Relaxed structures from a DFT study of interstitial Mg at the 30° Shockley partial in Si (Fd-3m)

They can include metastable forms and reference structures, such as a clean host or a free molecule. Learned potentials proposed many of the starting structures, and made any amorphous part.

The defect in the dipole's cell (MgSi576, charge +2), relaxed in r2SCAN:
577
Lattice="20.5541 -18.8822 0.9265 19.5229 18.8822 -0.7957 0 0 15.3992" pbc="T T T"
Si 11.989 9.026 -0.318
Si 27.567 9.824 -0.265
Si 16.499 5.887 -0.15
Si 25.381 6.67 -0.176
Si 25.364 9.018 -0.184
Si 14.232 9.797 -0.201
Si 14.259 12.164 -0.181
Si 16.549 3.53 -0.085
Si 23.223 3.53 -0.071
Si 23.172 5.882 -0.124
Si 18.725 6.663 -0.122
Si 18.71 9.019 -0.136
Si 20.934 9.801 -0.133
Si 20.947 12.157 -0.104
Si 16.499 12.931 -0.115
Si 23.165 12.946 -0.131
Si 23.2 15.302 -0.065
Si 21.016 2.74 -0.046
Si 16.589 15.293 -0.037
Si 18.824 16.107 -0.015
Si 12.379 -0.411 0.139
Si 18.911 -0.398 0.082
Si 14.55 0.389 0.067
Si 21.115 0.387 0.062
Si 12.422 -2.779 0.265
Si 25.75 -2.744 0.252
Si 28.074 -6.665 0.402
Si 10.29 -6.035 0.434
Si 10.285 -3.727 0.435
Si 30.259 -3.47 0.435
Si 30.315 -5.857 0.505
Si 8.05 -6.727 0.555
Si 5.882 -2.773 0.67
Si 32.522 -2.74 0.843
Si 5.955 -0.393 0.848
Si 3.791 0.412 0.94
Mg 34.941 -1.571 1.036
Si 39.564 -0.41 1.063
Si 37.372 0.399 1.112
Si 32.689 -0.311 1.243
Si 4.068 2.766 1.161
Si 6.336 3.531 1.242
Si 6.377 5.896 1.318
Si 33.11 3.618 1.431
Si 33.133 5.957 1.476
Si 8.626 6.646 1.518
Si 30.896 2.905 1.65
Si 28.697 6.72 1.608
Si 28.688 9.058 1.631
Si 10.874 9.833 1.581
Si 9.186 -0.625 1.715
Si 10.949 2.693 1.68
Si 13.134 5.878 1.681
Si 26.503 5.898 1.738
Si 15.358 9.026 1.739
Si 13.172 3.515 1.762
Si 26.542 3.545 1.789
Si 19.842 5.879 1.812
Si 15.366 6.664 1.76
Si 22.059 6.661 1.802
Si 22.041 9.013 1.789
Si 17.591 9.802 1.784
Si 24.256 9.797 1.751
Si 24.259 12.145 1.776
Si 17.618 12.162 1.815
Si 19.846 12.945 1.831
Si 28.797 -0.382 1.943
Si 24.473 0.392 1.94
Si 17.677 2.743 1.863
Si 24.345 2.745 1.853
Si 19.894 3.525 1.868
Si 19.9 15.3 1.904
Si 22.122 16.107 1.883
Si 15.594 -0.4 2.041
Si 22.268 -0.4 1.978
Si 11.246 0.367 2.036
Si 17.799 0.391 2.004
Si 17.965 -16.107 2.093
Si 20.197 -15.319 2.076
Si 20.24 -12.959 2.148
Si 20.174 -3.535 2.112
Si 15.724 -2.753 2.127
Si 22.391 -2.752 2.118
Si 15.823 -12.154 2.201
Si 22.472 -12.178 2.166
Si 15.823 -9.804 2.227
Si 22.484 -9.818 2.195
Si 18.038 -9.024 2.19
Si 24.717 -9.041 2.244
Si 18.014 -6.671 2.178
Si 24.702 -6.679 2.222
Si 13.571 -5.905 2.241
Si 20.231 -5.889 2.169
Si 13.527 -3.552 2.191
Si 26.888 -3.529 2.22
Si 11.387 -9.064 2.347
Si 26.934 -5.892 2.302
Si 9.171 -2.884 2.326
Si 29.111 -2.703 2.313
Si 30.815 0.666 2.317
Si 29.197 -9.853 2.403
Si 11.376 -6.726 2.37
Si 31.441 -6.666 2.469
Si 6.945 -5.957 2.499
Si 6.964 -3.619 2.545
Si 33.699 -5.934 2.661
Si 7.258 0.366 2.696
Si 33.728 -3.57 2.774
Si 36.084 -2.857 2.924
Si 2.72 -0.407 2.857
Si 0.531 0.405 2.91
Si 36.311 -0.413 3.082
Si 34.101 0.389 3.127
Si 7.478 2.707 3.15
Si 34.2 2.775 3.3
Si 32.025 6.72 3.422
Si 9.748 3.432 3.536
Si 9.751 5.824 3.477
Si 29.784 6.036 3.545
Si 11.99 9.026 3.535
Si 29.782 3.729 3.552
Si 11.987 6.645 3.579
Si 27.582 9.81 3.584
Si 14.316 2.736 3.728
Si 27.646 2.772 3.716
Si 16.493 5.882 3.701
Si 23.181 5.881 3.724
Si 18.72 6.662 3.728
Si 25.391 6.673 3.672
Si 18.709 9.019 3.713
Si 25.37 9.023 3.665
Si 14.229 9.805 3.652
Si 20.933 9.802 3.717
Si 14.251 12.175 3.686
Si 20.953 12.158 3.746
Si 23.173 12.948 3.716
Si 27.683 0.405 3.849
Si 21.023 2.742 3.802
Si 16.541 3.524 3.767
Si 23.231 3.528 3.777
Si 16.503 12.918 3.753
Si 23.222 15.305 3.78
Si 18.953 -0.395 3.92
Si 25.513 -0.399 3.916
Si 14.437 0.386 3.948
Si 21.157 0.389 3.9
Si 16.61 15.267 3.921
Si 18.824 16.107 3.85
Si 21.281 -16.111 3.994
Si 16.885 -15.311 4.042
Si 23.524 -15.319 4.019
Si 19.054 -2.749 4.027
Si 12.225 -0.429 4.046
Si 16.918 -12.951 4.108
Si 23.577 -12.96 4.094
Si 19.139 -12.17 4.082
Si 19.144 -9.812 4.112
Si 21.369 -9.032 4.117
Si 21.347 -6.676 4.102
Si 16.902 -5.89 4.104
Si 23.572 -5.898 4.132
Si 16.847 -3.538 4.052
Si 23.518 -3.542 4.066
Si 12.415 -2.775 4.122
Si 25.737 -2.745 4.109
Si 25.819 -12.187 4.16
Si 12.509 -9.831 4.242
Si 25.841 -9.82 4.182
Si 14.713 -9.027 4.162
Si 14.693 -6.678 4.154
Si 28.081 -9.043 4.3
Si 28.085 -6.663 4.253
Si 10.246 -5.915 4.291
Si 10.226 -3.554 4.298
Si 30.333 -3.461 4.293
Si 8.048 -6.726 4.406
Si 30.324 -5.848 4.355
Si 5.923 -2.792 4.512
Si 6.134 -0.43 4.634
Si 32.613 -2.735 4.681
Si 3.927 0.394 4.742
Si 30.921 0.62 4.755
Si 32.974 -0.407 5.029
Si 39.506 -0.407 4.957
Si 4.086 2.757 5
Si 37.321 0.414 5.061
Si 6.349 3.521 5.076
Si 6.385 5.888 5.159
Si 33.13 3.614 5.254
Si 33.141 5.953 5.319
Si 30.928 2.878 5.381
Si 8.631 6.644 5.363
Si 10.872 9.837 5.432
Si 10.921 2.68 5.545
Si 13.125 5.867 5.534
Si 28.693 6.726 5.509
Si 28.688 9.062 5.505
Si 13.157 3.499 5.616
Si 26.536 3.549 5.641
Si 26.498 5.901 5.595
Si 15.359 6.657 5.61
Si 22.061 6.661 5.647
Si 15.356 9.02 5.588
Si 22.04 9.013 5.637
Si 17.592 9.791 5.638
Si 24.255 9.794 5.6
Si 24.254 12.142 5.63
Si 28.971 -0.362 5.702
Si 17.682 2.745 5.71
Si 24.34 2.746 5.711
Si 19.897 3.526 5.715
Si 19.844 5.88 5.659
Si 17.624 12.147 5.674
Si 19.85 12.944 5.679
Si 22.137 16.107 5.726
Si 15.63 -0.4 5.846
Si 17.825 0.393 5.824
Si 24.436 0.393 5.837
Si 19.915 15.301 5.757
Si 20.191 -15.312 5.933
Si 22.241 -0.402 5.857
Si 17.959 -16.097 5.956
Si 20.238 -12.954 6.002
Si 15.826 -12.151 6.047
Si 22.469 -12.171 6.019
Si 22.486 -9.812 6.046
Si 18.039 -9.023 6.042
Si 18.012 -6.671 6.032
Si 20.229 -5.89 6.021
Si 13.533 -3.555 6.039
Si 20.171 -3.536 5.965
Si 15.73 -2.754 5.969
Si 22.387 -2.753 5.972
Si 11.089 0.348 5.986
Si 15.823 -9.803 6.077
Si 24.72 -9.033 6.095
Si 24.71 -6.671 6.071
Si 13.576 -5.908 6.083
Si 26.945 -5.881 6.148
Si 26.91 -3.514 6.065
Si 29.146 -2.692 6.14
Si 11.388 -9.067 6.172
Si 11.38 -6.73 6.17
Si 29.198 -9.855 6.252
Si 31.441 -6.663 6.321
Si 9.145 -2.874 6.304
Si 6.939 -5.96 6.354
Si 6.946 -3.624 6.423
Si 33.686 -5.907 6.528
Si 33.728 -3.541 6.616
Si 7.092 0.395 6.649
Si 35.985 -2.764 6.708
Si 2.785 -0.405 6.654
Si 0.595 0.404 6.723
Si 36.148 -0.401 6.942
Si 9.142 -0.622 6.959
Si 33.945 0.428 7.038
Si 7.449 2.724 7.02
Si 34.16 2.789 7.164
Si 9.744 5.829 7.331
Si 32.029 6.718 7.268
Si 9.733 3.441 7.392
Si 29.843 3.552 7.385
Si 29.829 5.912 7.387
Si 11.982 6.647 7.429
Si 11.99 9.026 7.382
Si 27.567 9.825 7.435
Si 25.381 6.67 7.524
Si 25.364 9.018 7.515
Si 14.231 9.803 7.5
Si 14.26 12.17 7.523
Si 27.838 0.422 7.639
Si 14.329 2.736 7.574
Si 27.655 2.768 7.558
Si 16.548 3.531 7.615
Si 23.223 3.53 7.629
Si 16.498 5.888 7.55
Si 23.171 5.882 7.575
Si 18.725 6.661 7.579
Si 18.711 9.016 7.566
Si 20.934 9.8 7.568
Si 20.948 12.156 7.597
Si 16.502 12.943 7.589
Si 23.166 12.945 7.569
Si 23.204 15.301 7.635
Si 25.628 -0.396 7.733
Si 21.016 2.741 7.654
Si 16.573 15.301 7.668
Si 18.811 16.107 7.685
Si 21.295 -16.11 7.838
Si 12.378 -0.411 7.839
Si 18.91 -0.397 7.781
Si 14.55 0.389 7.767
Si 21.114 0.387 7.762
Si 16.86 -15.308 7.899
Si 23.535 -15.32 7.859
Si 23.583 -12.961 7.937
Si 19.134 -12.169 7.934
Si 16.838 -3.536 7.903
Si 23.527 -3.536 7.913
Si 19.046 -2.75 7.878
Si 16.91 -12.951 7.96
Si 25.826 -12.192 8.004
Si 19.146 -9.812 7.962
Si 25.843 -9.823 8.029
Si 14.707 -9.031 8.012
Si 21.37 -9.03 7.968
Si 14.682 -6.681 8.006
Si 21.352 -6.673 7.952
Si 16.893 -5.89 7.955
Si 23.579 -5.893 7.98
Si 12.422 -2.779 7.964
Si 25.753 -2.745 7.953
Si 12.495 -9.817 8.091
Si 28.082 -9.042 8.148
Si 28.083 -6.662 8.103
Si 10.29 -6.036 8.134
Si 10.285 -3.727 8.134
Si 30.323 -3.448 8.146
Si 30.318 -5.839 8.205
Si 8.05 -6.726 8.255
Si 5.885 -2.773 8.37
Si 32.591 -2.715 8.533
Si 5.956 -0.392 8.547
Si 3.793 0.413 8.637
Si 39.56 -0.408 8.763
Si 37.374 0.408 8.808
Si 4.069 2.767 8.86
Si 6.336 3.532 8.941
Si 32.81 -0.373 8.971
Si 6.377 5.896 9.018
Si 33.11 3.616 9.128
Si 33.134 5.954 9.175
Si 8.626 6.647 9.217
Si 28.698 6.72 9.308
Si 28.689 9.058 9.33
Si 10.873 9.837 9.279
Si 9.186 -0.625 9.414
Si 10.949 2.693 9.379
Si 30.904 2.88 9.352
Si 13.134 5.879 9.38
Si 26.504 5.898 9.437
Si 15.357 9.029 9.439
Si 13.172 3.515 9.462
Si 26.543 3.545 9.488
Si 19.842 5.879 9.513
Si 15.365 6.666 9.46
Si 22.059 6.661 9.502
Si 22.041 9.013 9.489
Si 17.591 9.801 9.486
Si 24.256 9.796 9.451
Si 24.259 12.145 9.476
Si 17.617 12.159 9.51
Si 19.845 12.947 9.53
Si 28.823 -0.377 9.645
Si 24.473 0.392 9.64
Si 17.677 2.744 9.563
Si 24.346 2.745 9.553
Si 19.894 3.525 9.569
Si 19.904 15.304 9.595
Si 22.125 16.107 9.582
Si 15.594 -0.4 9.741
Si 22.268 -0.4 9.677
Si 11.246 0.367 9.736
Si 17.799 0.392 9.703
Si 17.97 -16.106 9.789
Si 20.196 -15.312 9.774
Si 20.243 -12.955 9.847
Si 20.175 -3.534 9.812
Si 15.724 -2.753 9.827
Si 22.391 -2.752 9.817
Si 22.473 -12.175 9.865
Si 15.821 -12.15 9.899
Si 15.822 -9.802 9.926
Si 22.486 -9.816 9.895
Si 18.039 -9.022 9.889
Si 24.719 -9.039 9.943
Si 18.015 -6.67 9.877
Si 24.705 -6.677 9.921
Si 13.571 -5.905 9.94
Si 20.232 -5.888 9.868
Si 13.527 -3.552 9.89
Si 26.896 -3.528 9.919
Si 11.388 -9.065 10.046
Si 26.936 -5.89 10
Si 9.172 -2.884 10.027
Si 29.119 -2.702 9.997
Si 30.882 0.62 9.955
Si 29.198 -9.852 10.101
Si 11.377 -6.727 10.069
Si 31.446 -6.663 10.162
Si 6.946 -5.957 10.2
Si 6.964 -3.619 10.246
Si 33.695 -5.911 10.361
Si 33.742 -3.548 10.436
Si 7.258 0.367 10.396
Si 36.007 -2.773 10.508
Si 2.728 -0.407 10.556
Si 0.541 0.406 10.601
Si 36.281 -0.418 10.706
Si 34.124 0.398 10.808
Si 7.479 2.707 10.85
Si 34.2 2.775 11
Si 32.026 6.72 11.119
Si 9.749 3.433 11.236
Si 29.787 3.722 11.242
Si 9.752 5.825 11.176
Si 29.786 6.03 11.243
Si 11.991 9.029 11.232
Si 11.987 6.647 11.278
Si 27.583 9.81 11.284
Si 14.316 2.736 11.428
Si 27.649 2.772 11.414
Si 16.493 5.882 11.4
Si 23.182 5.881 11.423
Si 18.72 6.662 11.429
Si 25.392 6.673 11.371
Si 18.709 9.019 11.413
Si 25.37 9.023 11.364
Si 14.228 9.811 11.353
Si 20.933 9.802 11.416
Si 14.25 12.183 11.374
Si 20.953 12.159 11.443
Si 16.499 12.932 11.44
Si 23.173 12.948 11.417
Si 27.688 0.406 11.538
Si 21.024 2.741 11.502
Si 16.541 3.525 11.467
Si 23.231 3.528 11.476
Si 16.59 15.289 11.466
Si 23.222 15.306 11.479
Si 18.815 16.106 11.535
Si 18.953 -0.395 11.619
Si 25.517 -0.398 11.613
Si 14.437 0.386 11.648
Si 21.157 0.389 11.599
Si 21.284 -16.109 11.689
Si 16.881 -15.299 11.731
Si 23.526 -15.317 11.718
Si 19.054 -2.748 11.726
Si 12.225 -0.429 11.745
Si 23.578 -12.958 11.793
Si 16.919 -12.945 11.804
Si 19.14 -12.166 11.78
Si 19.146 -9.81 11.811
Si 21.37 -9.03 11.816
Si 21.347 -6.674 11.802
Si 16.902 -5.89 11.803
Si 23.573 -5.897 11.83
Si 16.847 -3.538 11.751
Si 23.518 -3.541 11.765
Si 12.416 -2.775 11.821
Si 25.736 -2.744 11.802
Si 25.821 -12.186 11.859
Si 12.51 -9.831 11.942
Si 25.842 -9.819 11.881
Si 14.714 -9.026 11.861
Si 14.693 -6.677 11.854
Si 28.082 -9.041 11.998
Si 28.086 -6.662 11.951
Si 10.246 -5.915 11.991
Si 30.325 -5.844 12.047
Si 10.226 -3.555 11.998
Si 30.334 -3.458 11.983
Si 8.048 -6.726 12.106
Si 5.923 -2.792 12.213
Si 6.136 -0.43 12.335
Si 32.619 -2.732 12.351
Si 3.93 0.394 12.443
Si 30.922 0.619 12.412
Si 39.521 -0.41 12.649
Si 37.348 0.437 12.632
Si 32.973 -0.404 12.689
Si 4.088 2.758 12.7
Si 6.35 3.522 12.776
Si 33.127 3.621 12.942
Si 6.386 5.89 12.859
Si 33.14 5.958 13.021
Si 30.929 2.869 13.071
Si 8.633 6.647 13.063
Si 10.875 9.84 13.129
Si 10.921 2.68 13.244
Si 13.125 5.868 13.233
Si 28.693 6.725 13.205
Si 28.688 9.061 13.204
Si 13.157 3.5 13.316
Si 26.536 3.549 13.337
Si 26.498 5.901 13.294
Si 15.36 6.656 13.309
Si 22.061 6.661 13.347
Si 15.356 9.02 13.284
Si 22.04 9.013 13.336
Si 17.59 9.797 13.335
Si 24.255 9.795 13.3
Si 24.254 12.142 13.329
Si 28.979 -0.353 13.392
Si 17.682 2.745 13.409
Si 24.34 2.746 13.41
Si 19.898 3.526 13.415
Si 19.845 5.88 13.359
Si 17.622 12.157 13.359
Si 19.85 12.944 13.377
Si 19.907 15.3 13.443
Si 22.132 16.107 13.424
Si 15.63 -0.4 13.545
Si 17.825 0.393 13.524
Si 24.436 0.393 13.533
Si 17.965 -16.083 13.64
Si 20.198 -15.307 13.629
Si 22.241 -0.402 13.556
Si 20.24 -12.95 13.699
Si 22.471 -12.169 13.718
Si 15.827 -12.15 13.745
Si 22.486 -9.81 13.745
Si 18.039 -9.022 13.741
Si 18.012 -6.67 13.732
Si 20.229 -5.889 13.721
Si 13.533 -3.556 13.739
Si 20.171 -3.536 13.665
Si 15.73 -2.754 13.668
Si 22.386 -2.753 13.671
Si 11.089 0.348 13.686
Si 15.824 -9.801 13.777
Si 24.72 -9.033 13.794
Si 24.709 -6.67 13.77
Si 13.576 -5.908 13.783
Si 26.943 -5.881 13.844
Si 26.901 -3.515 13.762
Si 29.133 -2.685 13.816
Si 29.2 -9.852 13.95
Si 11.388 -9.067 13.871
Si 11.38 -6.73 13.87
Si 31.441 -6.656 14.014
Si 9.145 -2.874 14.004
Si 6.939 -5.96 14.054
Si 6.946 -3.624 14.124
Si 33.692 -5.904 14.227
Si 33.726 -3.527 14.296
Si 36.039 -2.785 14.317
Si 7.092 0.395 14.35
Si 2.785 -0.405 14.355
Si 0.595 0.406 14.418
Si 36.199 -0.338 14.533
Si 9.142 -0.622 14.659
Si 33.914 0.457 14.69
Si 7.45 2.725 14.72
Si 34.161 2.813 14.86
Si 9.744 5.83 15.03
Si 32.027 6.72 14.967
Si 9.733 3.441 15.092
Si 29.84 3.552 15.072
Si 29.828 5.912 15.084
Si 11.983 6.646 15.129
Si 27.837 0.424 15.328
Si 14.329 2.736 15.274
Si 27.652 2.769 15.256
Si 25.626 -0.395 15.43
Si 21.295 -16.109 15.535
Si 16.869 -15.31 15.593
Si 23.536 -15.32 15.559
Si 23.583 -12.961 15.637
Si 19.135 -12.169 15.633
Si 16.838 -3.536 15.603
Si 23.524 -3.536 15.613
Si 19.046 -2.75 15.578
Si 16.911 -12.95 15.658
Si 25.826 -12.193 15.704
Si 19.145 -9.812 15.662
Si 25.841 -9.824 15.729
Si 14.707 -9.031 15.712
Si 21.37 -9.03 15.667
Si 14.682 -6.681 15.707
Si 21.351 -6.673 15.651
Si 16.892 -5.89 15.655
Si 23.578 -5.893 15.679
Si 12.494 -9.816 15.792
Si 28.081 -9.045 15.848
